Relaxed surfaces of MgAg2Te2 (P-3m1)

Miller indices refer to the conventional cell with roughly a = 4.5 Å, c = 7.2 Å. A slab's termination, or an adsorbate's site, needn't be the most stable one. Unless it was free, the lattice is the bulk crystal's, which may come from another functional.

A (0001) slab (8 Ag, 4 Mg and 8 Te atoms), relaxed in r2SCAN+rVV10:
20
Lattice="4.3822 0 0 0 7.5902 0 0 0 29.326" pbc="T T F"
Te 2.191 5.94 8.606
Te 0 2.602 8.758
Mg 0 7.543 8.976
Ag 2.191 1.649 10.201
Ag 0 4.937 10.333
Ag 2.191 6.514 11.367
Ag 0 2.505 11.747
Te 2.191 1.156 13.093
Te 0 5.104 13.079
Mg 2.191 3.813 14.547
Mg 0 7.572 14.779
Te 0 2.639 16.233
Te 2.191 6.281 16.247
Ag 2.191 1.29 17.579
Ag 0 4.871 17.959
Ag 2.191 6.448 18.993
Ag 0 2.146 19.125
Mg 2.191 3.842 20.35
Te 2.191 1.193 20.568
Te 0 5.445 20.72
